Relaxed surfaces of CaYCu (Cmcm)

Miller indices refer to the conventional cell with roughly a = 3.9 Å, b = 20.8 Å, c = 4.2 Å. A slab's termination, or an adsorbate's site, needn't be the most stable one. Unless it was free, the lattice is the bulk crystal's, which may come from another functional.

A (010) slab (4 Ca, 4 Cu and 4 Y atoms), relaxed in r2SCAN+rVV10:
12
Lattice="3.797 0 0 0 4.3003 0 0 0 33.3848" pbc="T T F"
Ca 0 1.075 7.679
Y 1.899 3.225 10.101
Cu 0 1.075 10.771
Cu 0 3.225 12.248
Y 1.899 1.075 12.92
Ca 0 3.225 15.371
Ca 1.899 1.075 18.013
Y 0 3.225 20.465
Cu 1.899 1.075 21.137
Cu 1.899 3.225 22.614
Y 0 1.075 23.284
Ca 1.899 3.225 25.706
